Relaxed surfaces of Ni6Ta2Mo2O17 (R32)

Miller indices refer to the conventional cell with roughly a = 5.1 Å, c = 41.9 Å. A slab's termination, or an adsorbate's site, needn't be the most stable one. Unless it was free, the lattice is the bulk crystal's, which may come from another functional.

A (0001) slab (2 Mo, 6 Ni, 17 O and 2 Ta atoms), relaxed in r2SCAN+rVV10+U:
27
Lattice="5.0759 0 0 -2.5379 4.3959 0 0 0 28.9399" pbc="T T F"
O 0 0 7.469
Mo 0 0 9.147
O 0.821 1.491 9.776
O -1.657 2.939 9.776
O 0.836 4.362 9.776
Ni 2.538 1.465 10.834
Ni 0 2.931 11.008
O 1.706 0.073 12.127
O 4.16 1.441 12.127
O 1.748 2.882 12.127
Ta 0 0 12.967
Ni 2.538 1.465 13.576
O 3.594 0 14.47
O 0.741 1.283 14.47
O -1.797 3.113 14.47
Ni 0 2.931 15.364
Ta 0 0 15.973
O -0.79 1.514 16.813
O 1.622 2.955 16.813
O -0.832 4.323 16.813
Ni 2.538 1.465 17.932
Ni 0 2.931 18.106
O 3.374 0.034 19.164
O 0.881 1.457 19.164
O 3.359 2.905 19.164
Mo 0 0 19.793
O 0 0 21.471

A (0001) slab (4 Mo, 12 Ni, 34 O and 4 Ta atoms), relaxed in r2SCAN+rVV10+U with the first 32 atoms held:
54
Lattice="5.0759 0 0 -2.5379 4.3959 0 0 0 43.0741" pbc="T T F"
Ni 2.538 1.465 13.576
O 3.595 0 14.47
O 0.741 1.283 14.47
O -1.797 3.113 14.47
Ni 0 2.931 15.364
Ta 0 0 15.973
O -0.787 1.517 16.81
O 1.618 2.955 16.81
O -0.83 4.319 16.81
Ni 2.538 1.465 17.917
Ni 0 2.931 18.113
O 3.389 0.048 19.148
O 0.885 1.437 19.148
O 3.34 2.911 19.148
Mo 0 0 19.799
O 0 0 21.49
O 0 2.931 21.584
Mo 0 2.931 23.275
O 3.34 0.02 23.927
O 0.885 1.493 23.927
O 3.389 2.883 23.927
Ni 0 0 24.961
Ni 2.538 1.465 25.157
O -0.787 1.413 26.264
O 1.708 3.007 26.264
O -0.92 4.371 26.264
Ta 0 2.931 27.101
Ni 0 0 27.71
O 0.741 1.648 28.604
O -1.481 2.931 28.604
O 0.741 4.213 28.604
Ni 2.538 1.465 29.499
O 0 0 7.469
Mo 0 0 9.147
O 0.821 1.491 9.776
O -1.657 2.939 9.776
O 0.836 4.362 9.776
Ni 2.538 1.465 10.834
Ni 0 2.931 11.008
O 1.706 0.073 12.127
O 4.16 1.441 12.127
O 1.748 2.882 12.127
Ta 0 0 12.967
Ta 0 2.931 30.107
O 1.748 0.049 30.947
O 4.16 1.49 30.947
O 1.706 2.858 30.947
Ni 0 0 32.066
Ni 2.538 1.465 32.24
O 0.821 1.439 33.298
O -1.702 2.965 33.298
O 0.881 4.388 33.298
Mo 0 2.931 33.927
O 0 2.931 35.605
